Relaxed structures: amorphous Ge0.9Si0.1O1.22N0.52 on GaN

The learned potential PET-MAD made the insulator by melting and quenching. DFT then relaxed each cell, the stacks only partly.

A periodic stack with two interfaces, and hydrogen caps where the channel is cut (Ga120Ge41H18N146O62Si5), relaxed in r2SCAN:
392
Lattice="9.5674 5.5237 0 -9.5674 5.5237 0 0 0 48.6104" pbc="T T T"
Ga 1.605 2.79 0.006
Ga 6.391 5.537 0.031
Ga 1.587 8.329 -0.004
Ga 4.807 2.816 0.146
Ga 0.047 5.552 0.063
Ga 3.162 5.553 0.142
Ga -1.603 2.801 0.281
N -3.235 1.896 0.546
N -4.74 4.623 0.485
N -0.003 1.849 0.607
N -7.93 4.671 0.646
N -3.163 7.4 0.619
N 3.201 7.413 0.599
N 3.198 1.883 0.679
N -1.59 4.64 0.655
N 1.599 4.601 0.719
N 7.973 4.633 0.654
N 4.782 4.659 0.715
N 0.019 7.386 0.698
Ga -4.775 4.603 2.501
Ga 0.014 1.828 2.605
Ga -7.963 4.613 2.576
Ga -1.598 4.628 2.615
Ga 1.592 4.601 2.633
Ga 4.783 4.608 2.637
Ga -6.379 7.363 2.606
Ga -3.175 7.365 2.573
Ga 0.004 7.374 2.602
Ga 3.191 7.385 2.567
Ga 6.348 7.368 2.576
Ga -1.591 10.122 2.584
N 0 0 3.237
N -4.784 2.762 3.237
N -1.595 2.762 3.237
N 1.595 2.762 3.237
N 4.784 2.762 3.237
N -6.378 5.524 3.237
N -3.189 5.524 3.237
N 0 5.524 3.237
N 3.189 5.524 3.237
N 6.378 5.524 3.237
N -1.595 8.286 3.237
N 1.595 8.286 3.237
Ga 0 0 5.194
Ga -4.784 2.762 5.194
Ga -1.595 2.762 5.194
Ga 1.595 2.762 5.194
Ga 4.784 2.762 5.194
Ga -6.378 5.524 5.194
Ga -3.189 5.524 5.194
Ga 0 5.524 5.194
Ga 3.189 5.524 5.194
Ga 6.378 5.524 5.194
Ga -1.595 8.286 5.194
Ga 1.595 8.286 5.194
N -3.189 1.841 5.835
N 0 1.841 5.835
N 3.189 1.841 5.835
N -7.973 4.603 5.835
N -4.784 4.603 5.835
N -1.595 4.603 5.835
N 1.595 4.603 5.835
N 4.784 4.603 5.835
N 7.973 4.603 5.835
N -3.189 7.365 5.835
N 0 7.365 5.835
N 3.189 7.365 5.835
Ga -3.189 1.841 7.792
Ga 0 1.841 7.792
Ga 3.189 1.841 7.792
Ga -7.973 4.603 7.792
Ga -4.784 4.603 7.792
Ga -1.595 4.603 7.792
Ga 1.595 4.603 7.792
Ga 4.784 4.603 7.792
Ga 7.973 4.603 7.792
Ga -3.189 7.365 7.792
Ga 0 7.365 7.792
Ga 3.189 7.365 7.792
N 0 0 8.432
N -4.784 2.762 8.432
N -1.595 2.762 8.432
N 1.595 2.762 8.432
N 4.784 2.762 8.432
N -6.378 5.524 8.432
N -3.189 5.524 8.432
N 0 5.524 8.432
N 3.189 5.524 8.432
N 6.378 5.524 8.432
N -1.595 8.286 8.432
N 1.595 8.286 8.432
Ga 0 0 10.389
Ga -4.784 2.762 10.389
Ga -1.595 2.762 10.389
Ga 1.595 2.762 10.389
Ga 4.784 2.762 10.389
Ga -6.378 5.524 10.389
Ga -3.189 5.524 10.389
Ga 0 5.524 10.389
Ga 3.189 5.524 10.389
Ga 6.378 5.524 10.389
Ga -1.595 8.286 10.389
Ga 1.595 8.286 10.389
N -3.189 1.841 11.029
N 0 1.841 11.029
N 3.189 1.841 11.029
N -7.973 4.603 11.029
N -4.784 4.603 11.029
N -1.595 4.603 11.029
N 1.595 4.603 11.029
N 4.784 4.603 11.029
N 7.973 4.603 11.029
N -3.189 7.365 11.029
N 0 7.365 11.029
N 3.189 7.365 11.029
H -3.189 1.841 12.049
H 0 1.841 12.049
H 3.189 1.841 12.049
H -7.973 4.603 12.049
H -1.595 4.603 12.049
H 4.784 4.603 12.049
H -3.189 7.365 12.049
H 0 7.365 12.049
H 3.189 7.365 12.049
H -3.189 1.841 16.009
H 0 1.841 16.009
H 3.189 1.841 16.009
H -7.973 4.603 16.009
H -1.595 4.603 16.009
H 4.784 4.603 16.009
H -3.189 7.365 16.009
H 0 7.365 16.009
H 3.189 7.365 16.009
N -3.189 1.841 17.029
N 0 1.841 17.029
N 3.189 1.841 17.029
N -7.973 4.603 17.029
N -4.784 4.603 17.029
N -1.595 4.603 17.029
N 1.595 4.603 17.029
N 4.784 4.603 17.029
N 7.973 4.603 17.029
N -3.189 7.365 17.029
N 0 7.365 17.029
N 3.189 7.365 17.029
Ga 0 0 17.669
Ga -4.784 2.762 17.669
Ga -1.595 2.762 17.669
Ga 1.595 2.762 17.669
Ga 4.784 2.762 17.669
Ga -6.378 5.524 17.669
Ga -3.189 5.524 17.669
Ga 0 5.524 17.669
Ga 3.189 5.524 17.669
Ga 6.378 5.524 17.669
Ga -1.595 8.286 17.669
Ga 1.595 8.286 17.669
N 0 0 19.626
N -4.784 2.762 19.626
N -1.595 2.762 19.626
N 1.595 2.762 19.626
N 4.784 2.762 19.626
N -6.378 5.524 19.626
N -3.189 5.524 19.626
N 0 5.524 19.626
N 3.189 5.524 19.626
N 6.378 5.524 19.626
N -1.595 8.286 19.626
N 1.595 8.286 19.626
Ga -3.189 1.841 20.266
Ga 0 1.841 20.266
Ga 3.189 1.841 20.266
Ga -7.973 4.603 20.266
Ga -4.784 4.603 20.266
Ga -1.595 4.603 20.266
Ga 1.595 4.603 20.266
Ga 4.784 4.603 20.266
Ga 7.973 4.603 20.266
Ga -3.189 7.365 20.266
Ga 0 7.365 20.266
Ga 3.189 7.365 20.266
N -3.189 1.841 22.223
N 0 1.841 22.223
N 3.189 1.841 22.223
N -7.973 4.603 22.223
N -4.784 4.603 22.223
N -1.595 4.603 22.223
N 1.595 4.603 22.223
N 4.784 4.603 22.223
N 7.973 4.603 22.223
N -3.189 7.365 22.223
N 0 7.365 22.223
N 3.189 7.365 22.223
Ga 0 0 22.863
Ga -4.784 2.762 22.863
Ga -1.595 2.762 22.863
Ga 1.595 2.762 22.863
Ga 4.784 2.762 22.863
Ga -6.378 5.524 22.863
Ga -3.189 5.524 22.863
Ga 0 5.524 22.863
Ga 3.189 5.524 22.863
Ga 6.378 5.524 22.863
Ga -1.595 8.286 22.863
Ga 1.595 8.286 22.863
N 0 0 24.82
N -4.784 2.762 24.82
N -1.595 2.762 24.82
N 1.595 2.762 24.82
N 4.784 2.762 24.82
N -6.378 5.524 24.82
N -3.189 5.524 24.82
N 0 5.524 24.82
N 3.189 5.524 24.82
N 6.378 5.524 24.82
N -1.595 8.286 24.82
N 1.595 8.286 24.82
Ga 0.004 1.832 25.441
Ga -4.78 4.615 25.443
Ga -1.597 4.617 25.439
Ga 6.382 7.357 25.418
Ga 1.588 4.603 25.48
Ga 4.787 4.6 25.473
Ga -6.374 7.365 25.483
Ga -3.192 7.37 25.486
Ga -0.009 7.362 25.499
Ga 3.177 7.353 25.451
Ga -1.594 10.117 25.475
Ga 1.595 10.113 25.472
N -0.011 1.794 27.397
N -4.786 4.611 27.404
N -1.622 4.622 27.374
N 1.572 4.578 27.438
N 4.81 4.593 27.423
N 3.179 7.318 27.403
N -3.212 7.356 27.45
N 6.389 7.357 27.354
N -1.584 10.092 27.442
N -6.385 7.337 27.455
N -0.031 7.338 27.469
N 1.595 10.064 27.452
Ga -1.577 2.781 27.898
Ga 4.768 8.265 27.876
Ga -6.39 5.484 28.048
Ga 6.396 5.533 28.042
Ga 0.013 11.009 28.032
Ga 1.571 2.737 28.052
Ga 4.768 2.768 28.132
Ga -3.197 5.527 28.062
Ga -0.021 5.491 28.113
Ga 3.192 5.478 28.072
Ga 1.59 8.195 28.112
Ga -1.62 8.249 28.157
O -4.533 2.802 29.73
O 1.351 2.371 29.811
O -1.729 3.003 29.779
O -6.351 4.963 29.935
O -0.257 5.291 29.914
O 3.222 5.268 29.871
N 6.763 5.816 29.946
O 1.648 7.81 29.89
N -4.813 8.265 30.049
O 0.077 10.628 29.995
N -3.225 5.588 30.125
N -1.877 8.375 30.095
Ge -3.077 1.992 30.492
Ge -1.631 10.091 30.639
Ge -1.602 4.644 30.794
Ge -3.353 7.449 30.802
Ge 3.87 4.08 30.935
Ge -4.613 4.412 30.853
Ge -7.873 5.042 30.963
Si 1.427 2.43 31.395
Si 1.837 7.697 31.471
N -3.223 3.29 31.785
O 2.564 3.431 31.935
O 3.373 7.353 31.916
O -7.898 6.441 31.972
O 1.507 9.216 32.034
O 0.035 2.883 32.131
N 4.791 4.91 32.321
O -5.224 5.223 32.298
O 0.933 6.644 32.281
O 7.693 4.586 32.452
O -1.422 5.245 32.464
N -3.591 7.543 32.72
Ge 5.957 3.832 33.198
Ge 4.034 6.355 33.197
Ge -0.147 5.975 33.448
Ge -3.256 3.013 33.608
Ge -4.275 5.965 33.595
Ge -0.155 2.902 33.908
Ge 7.91 5.657 34.037
N -1.766 2.022 34.078
O 5.011 7.491 34.091
O -3.294 4.628 34.294
O -0.906 7.269 34.361
N 0.492 4.546 34.479
O 2.906 5.949 34.481
O 6.338 4.933 34.551
O 0.808 1.796 34.856
O 3.251 3.103 34.916
O -5.394 6.098 34.912
N -0.51 10.202 35.129
Ge 2.232 4.508 35.171
Ge -0.809 8.411 35.69
Ge -6.09 7.232 36.011
N 8.733 5.444 36.339
Ge 0.425 1.245 36.509
N -2.394 8.66 36.58
O 0.556 7.962 36.693
O -7.44 6.551 36.927
O 2.654 4.614 36.968
O 5.479 5.639 37.027
Ge 7.113 4.889 37.166
O -4.962 7.611 37.279
O -2.416 5.968 37.434
O -0.352 2.419 37.509
Ge -3.267 7.493 37.685
Ge 3.973 5.613 37.859
O 3.09 7.168 37.901
N 0.605 5.542 38.333
Ge 0.886 7.364 38.309
Ge -1.216 5.469 38.647
O -4.765 3.929 38.664
Ge 1.801 4.285 38.838
O 7.448 4.661 38.831
O -2.559 1.676 39.132
O -0.863 7.254 39.191
Ge 3.432 8.443 39.242
Ge -0.743 2.469 39.293
N -1.776 4.017 39.445
N 3.529 4.656 39.361
O -3.407 7.89 39.413
N 1.592 8.589 39.446
O 1.025 3.012 39.654
Ge -3.48 3.107 39.766
Ge 7.552 5.604 40.34
O -0.538 1.082 40.411
N 4.511 7.749 40.448
Ge -1.963 8.018 40.428
Ge 4.383 4.564 41.04
Ge 0.704 9.054 41.043
N -1.095 9.491 41.051
N 5.966 5.513 41.315
O -2.895 2.996 41.534
O -2.082 6.629 41.504
O -7.657 4.62 41.638
O 4.59 2.948 41.651
Ge 4.879 6.912 42.017
O -4.762 4.786 42.097
O 0.745 7.645 42.109
N 3.45 5.662 42.188
Si -3.633 3.769 42.745
Ge -6.389 4.953 42.758
O -6.565 6.659 42.82
Ge -2.194 6.339 43.224
Ge -5.176 7.632 43.161
N 5.112 7.99 43.525
O -2.583 4.661 43.579
Si 2.996 5.607 43.82
O -3.606 7.23 43.79
Ge 0.725 7.653 43.868
O 1.792 4.621 44.337
N -0.764 6.618 44.285
O -6.372 4.36 44.4
N 2.438 7.137 44.38
O 3.675 2.785 44.614
O 4.455 5.281 44.559
O 0.335 9.219 44.577
Ge 3.816 8.283 44.869
Ge 3.232 2.073 46.135
Ge 1.489 4.567 46.073
Ge -1.181 6.544 46.089
Ge 4.712 4.792 46.191
Si 0.15 9.277 46.206
O 4.515 8.23 46.478
N 1.715 2.879 46.711
O -2.656 5.776 46.687
N -1.181 8.265 46.706
N 0.162 5.48 46.798
O 6.115 5.503 46.835
O -6.092 6.019 46.757
O 1.52 8.616 46.823
O -0.058 10.782 46.77
O 4.658 3.089 46.872
O 3.104 5.343 46.86
Ga 4.713 8.323 48.32
Ga -3.137 5.59 48.444
Ga -6.354 5.587 48.544
Ga -1.557 8.325 48.547
Ga 0.01 11.04 48.564

A periodic stack with two interfaces, and hydrogen caps where the channel is cut (Ga120Ge41H18N146O62Si5), relaxed in r2SCAN:
392
Lattice="9.5674 5.5237 0 -9.5674 5.5237 0 0 0 48.0865" pbc="T T T"
Ga 1.586 2.746 0.037
Ga -9.467 5.54 0.036
Ga 3.181 5.494 0.005
Ga -6.4 5.369 0.14
Ga -3.188 5.508 0.07
Ga 6.368 5.523 0.057
Ga -4.755 8.246 0.086
Ga -1.547 8.303 0.119
N 3.154 7.364 0.49
N -1.571 4.559 0.563
N 8 4.647 0.604
N -6.372 7.304 0.554
N 0.018 7.34 0.63
N 6.349 7.364 0.603
N 0.003 1.861 0.675
N -4.729 4.559 0.691
N 1.606 4.569 0.689
N 4.794 4.571 0.659
N -3.16 7.371 0.697
N 1.544 10.053 0.783
Ga 3.181 7.384 2.499
Ga -0.006 1.846 2.601
Ga -3.198 1.854 2.556
Ga -4.771 4.583 2.607
Ga -1.584 4.591 2.557
Ga 1.596 4.602 2.609
Ga 4.782 4.606 2.611
Ga 7.981 4.618 2.589
Ga -6.383 7.355 2.586
Ga -3.184 7.363 2.63
Ga 0.023 7.365 2.576
Ga 1.58 10.106 2.647
N 0 0 3.237
N -4.784 2.762 3.237
N -1.595 2.762 3.237
N 1.595 2.762 3.237
N 4.784 2.762 3.237
N -6.378 5.524 3.237
N -3.189 5.524 3.237
N 0 5.524 3.237
N 3.189 5.524 3.237
N 6.378 5.524 3.237
N -1.595 8.286 3.237
N 1.595 8.286 3.237
Ga 0 0 5.194
Ga -4.784 2.762 5.194
Ga -1.595 2.762 5.194
Ga 1.595 2.762 5.194
Ga 4.784 2.762 5.194
Ga -6.378 5.524 5.194
Ga -3.189 5.524 5.194
Ga 0 5.524 5.194
Ga 3.189 5.524 5.194
Ga 6.378 5.524 5.194
Ga -1.595 8.286 5.194
Ga 1.595 8.286 5.194
N -3.189 1.841 5.835
N 0 1.841 5.835
N 3.189 1.841 5.835
N -7.973 4.603 5.835
N -4.784 4.603 5.835
N -1.595 4.603 5.835
N 1.595 4.603 5.835
N 4.784 4.603 5.835
N 7.973 4.603 5.835
N -3.189 7.365 5.835
N 0 7.365 5.835
N 3.189 7.365 5.835
Ga -3.189 1.841 7.792
Ga 0 1.841 7.792
Ga 3.189 1.841 7.792
Ga -7.973 4.603 7.792
Ga -4.784 4.603 7.792
Ga -1.595 4.603 7.792
Ga 1.595 4.603 7.792
Ga 4.784 4.603 7.792
Ga 7.973 4.603 7.792
Ga -3.189 7.365 7.792
Ga 0 7.365 7.792
Ga 3.189 7.365 7.792
N 0 0 8.432
N -4.784 2.762 8.432
N -1.595 2.762 8.432
N 1.595 2.762 8.432
N 4.784 2.762 8.432
N -6.378 5.524 8.432
N -3.189 5.524 8.432
N 0 5.524 8.432
N 3.189 5.524 8.432
N 6.378 5.524 8.432
N -1.595 8.286 8.432
N 1.595 8.286 8.432
Ga 0 0 10.389
Ga -4.784 2.762 10.389
Ga -1.595 2.762 10.389
Ga 1.595 2.762 10.389
Ga 4.784 2.762 10.389
Ga -6.378 5.524 10.389
Ga -3.189 5.524 10.389
Ga 0 5.524 10.389
Ga 3.189 5.524 10.389
Ga 6.378 5.524 10.389
Ga -1.595 8.286 10.389
Ga 1.595 8.286 10.389
N -3.189 1.841 11.029
N 0 1.841 11.029
N 3.189 1.841 11.029
N -7.973 4.603 11.029
N -4.784 4.603 11.029
N -1.595 4.603 11.029
N 1.595 4.603 11.029
N 4.784 4.603 11.029
N 7.973 4.603 11.029
N -3.189 7.365 11.029
N 0 7.365 11.029
N 3.189 7.365 11.029
H -3.189 1.841 12.049
H 0 1.841 12.049
H 3.189 1.841 12.049
H -7.973 4.603 12.049
H -1.595 4.603 12.049
H 4.784 4.603 12.049
H -3.189 7.365 12.049
H 0 7.365 12.049
H 3.189 7.365 12.049
H -3.189 1.841 16.009
H 0 1.841 16.009
H 3.189 1.841 16.009
H -7.973 4.603 16.009
H -1.595 4.603 16.009
H 4.784 4.603 16.009
H -3.189 7.365 16.009
H 0 7.365 16.009
H 3.189 7.365 16.009
N -3.189 1.841 17.029
N 0 1.841 17.029
N 3.189 1.841 17.029
N -7.973 4.603 17.029
N -4.784 4.603 17.029
N -1.595 4.603 17.029
N 1.595 4.603 17.029
N 4.784 4.603 17.029
N 7.973 4.603 17.029
N -3.189 7.365 17.029
N 0 7.365 17.029
N 3.189 7.365 17.029
Ga 0 0 17.669
Ga -4.784 2.762 17.669
Ga -1.595 2.762 17.669
Ga 1.595 2.762 17.669
Ga 4.784 2.762 17.669
Ga -6.378 5.524 17.669
Ga -3.189 5.524 17.669
Ga 0 5.524 17.669
Ga 3.189 5.524 17.669
Ga 6.378 5.524 17.669
Ga -1.595 8.286 17.669
Ga 1.595 8.286 17.669
N 0 0 19.626
N -4.784 2.762 19.626
N -1.595 2.762 19.626
N 1.595 2.762 19.626
N 4.784 2.762 19.626
N -6.378 5.524 19.626
N -3.189 5.524 19.626
N 0 5.524 19.626
N 3.189 5.524 19.626
N 6.378 5.524 19.626
N -1.595 8.286 19.626
N 1.595 8.286 19.626
Ga -3.189 1.841 20.266
Ga 0 1.841 20.266
Ga 3.189 1.841 20.266
Ga -7.973 4.603 20.266
Ga -4.784 4.603 20.266
Ga -1.595 4.603 20.266
Ga 1.595 4.603 20.266
Ga 4.784 4.603 20.266
Ga 7.973 4.603 20.266
Ga -3.189 7.365 20.266
Ga 0 7.365 20.266
Ga 3.189 7.365 20.266
N -3.189 1.841 22.223
N 0 1.841 22.223
N 3.189 1.841 22.223
N -7.973 4.603 22.223
N -4.784 4.603 22.223
N -1.595 4.603 22.223
N 1.595 4.603 22.223
N 4.784 4.603 22.223
N 7.973 4.603 22.223
N -3.189 7.365 22.223
N 0 7.365 22.223
N 3.189 7.365 22.223
Ga 0 0 22.863
Ga -4.784 2.762 22.863
Ga -1.595 2.762 22.863
Ga 1.595 2.762 22.863
Ga 4.784 2.762 22.863
Ga -6.378 5.524 22.863
Ga -3.189 5.524 22.863
Ga 0 5.524 22.863
Ga 3.189 5.524 22.863
Ga 6.378 5.524 22.863
Ga -1.595 8.286 22.863
Ga 1.595 8.286 22.863
N 0 0 24.82
N -4.784 2.762 24.82
N -1.595 2.762 24.82
N 1.595 2.762 24.82
N 4.784 2.762 24.82
N -6.378 5.524 24.82
N -3.189 5.524 24.82
N 0 5.524 24.82
N 3.189 5.524 24.82
N 6.378 5.524 24.82
N -1.595 8.286 24.82
N 1.595 8.286 24.82
Ga -7.976 4.612 25.446
Ga -1.595 4.6 25.433
Ga -3.186 1.842 25.451
Ga -0.003 1.837 25.5
Ga -4.791 4.596 25.486
Ga 1.6 4.608 25.456
Ga 4.783 4.614 25.502
Ga 7.979 4.612 25.459
Ga -6.381 7.361 25.489
Ga -3.192 7.384 25.46
Ga -0.01 7.371 25.452
Ga 3.194 7.363 25.455
N -3.175 1.851 27.366
N -7.98 4.626 27.358
N -1.61 4.631 27.369
N 1.584 4.634 27.393
N 7.988 4.644 27.38
N -3.224 7.43 27.416
N -0.046 7.385 27.402
N 3.196 7.38 27.381
N -0.011 1.842 27.485
N 3.173 1.835 27.465
N -4.78 4.596 27.486
N 4.771 4.643 27.508
Ga -3.192 5.578 27.937
Ga -0.022 5.551 27.947
Ga 1.582 8.301 27.954
Ga -1.622 2.788 28.07
Ga 1.58 2.79 28.08
Ga 4.73 2.795 28.072
Ga -6.414 5.497 28.118
Ga 3.145 5.582 28.121
Ga 6.417 5.564 28.061
Ga 4.805 8.239 28.06
Ga -1.597 8.367 28.084
Ga 0.018 11.024 28.09
O 1.602 8.271 29.743
O -2.823 5.934 29.818
O 4.949 7.596 29.819
N -1.977 3.077 29.899
O 1.651 3.058 29.882
O -6.553 5.29 29.923
O -0.133 5.297 29.876
O 6.879 5.762 29.862
N -1.809 8.665 29.945
O 0.171 10.6 29.939
N 2.822 5.671 30.012
O -4.729 8.146 30.014
Ge 1.479 4.628 30.586
Ge -1.707 4.683 30.59
Ge -2.998 7.584 30.637
Ge 1.848 9.74 30.663
Ge 8.21 4.753 30.941
Ge 3.693 6.979 30.936
Ge -2.821 1.787 30.952
O 3.145 8.453 31.715
Ge 4.19 2.566 31.762
N 8.07 6.379 31.865
O 4.89 6.132 31.962
O 2.751 1.74 32.178
O -3.59 2.89 32.163
O 1.009 4.46 32.244
O -2.026 5.155 32.226
O -3.789 7.417 32.187
O 1.241 9.804 32.289
O -1.574 9.35 32.466
O -0.083 7.004 32.589
O 3.806 3.88 32.893
Ge -2.639 3.84 33.262
Ge 2.156 8.548 33.339
Ge 0.941 5.807 33.42
Ge -0.804 1.275 33.458
Ge 4.22 5.529 33.519
N 2.614 6.565 33.567
Ge -0.784 8.304 33.614
O -1.211 2.998 33.688
Ge 2.373 2.268 33.886
N 0.884 1.344 34.119
O -6.269 4.063 34.184
O 0.73 8.583 34.48
O -3.492 4.289 34.703
N 5.53 5.157 34.739
O -5.904 6.983 34.748
O -2.161 7.972 34.675
O -0.098 5.418 34.775
O 2.005 3.759 34.905
N 8.385 6 35.091
Ge -5.087 4.102 35.389
Ge -3.364 8.98 35.482
Ge 0.305 1.334 35.865
Ge 0.598 4.271 35.907
Ge 6.79 5.915 35.899
N -0.475 2.957 36.577
Ge -5.903 7.036 36.567
N -4.52 8.24 36.594
O -5.014 5.397 36.672
O 7.008 4.398 36.767
O 4.27 8.508 36.755
N 1.782 1.282 36.929
O 6.507 7.195 37.022
O 1.26 5.271 37.181
Ge -1.871 2.732 37.751
Ge -4.729 4.11 38.029
O -2.986 4.024 38.274
Ge 4.968 3.19 38.355
N -5.838 7.397 38.513
Ge 1.958 1.863 38.694
O 4.583 4.853 38.757
Ge 1.12 5.007 38.888
O -1.285 1.923 39.205
O 1.22 3.331 39.334
O -5.6 4.53 39.428
O -3.218 8.355 39.395
O -0.492 5.474 39.461
O -1.193 10.135 39.457
O 2.267 6.016 39.695
N -8.265 6.095 39.777
Ge -0.486 0.591 40.003
Ge 3.862 5.521 40.222
Si -2.087 9.077 40.257
Ge -7.128 4.756 40.385
N 1.721 8.669 40.404
O -1.109 7.823 40.739
Si -0.842 6.175 40.86
N 4.904 6.81 40.873
N 3.621 4.073 41.376
O -2.103 5.514 41.616
O -0.736 0.676 41.749
N 6.841 4.298 41.701
Ge 0.828 8.047 41.71
O 0.47 6.309 41.826
N -6.555 5.413 41.985
O -4.198 7.415 41.98
Ge 5.259 3.616 42.2
Ge 5.099 7.27 42.497
Ge 7.663 5.484 42.846
Ge -3.072 6.368 42.805
Ge 2.877 4.031 43.059
O 4.051 8.493 43.187
O 0.344 8.771 43.198
Si -5.67 4.596 43.267
Ge -7.514 6.382 43.254
O 2.916 2.351 43.528
O -4.14 5.142 43.476
N 6.522 6.847 43.556
N 4.587 4.458 43.746
O 0.447 1.458 43.805
O 1.566 4.719 43.999
N -2.194 7.368 44.065
O 8.161 4.738 44.383
N -6.832 5.145 44.423
Ge -0.598 8.642 44.746
Ge 6.524 7.172 45.389
Ge 0.187 1.652 45.53
Ge 4.696 4.478 45.525
Si 1.578 4.653 45.635
Ge -3.012 7.265 45.646
Si -7.674 4.545 45.751
N 0.897 8.673 45.891
N -1.463 2.133 46.125
O -4.319 2.593 46.07
O 1.255 3.06 46.179
O 6.043 5.5 46.202
O -4.443 8.351 46.222
N 3.143 4.996 46.251
O 0.42 5.551 46.274
N -8.623 5.844 46.437
O -3.379 5.757 46.353
O -1.723 8.273 46.352
O -6.471 4.159 46.801
Ga 1.522 8.324 47.836
Ga -4.828 2.799 47.86
Ga -1.595 2.691 48.005
Ga 0.032 5.512 48.079
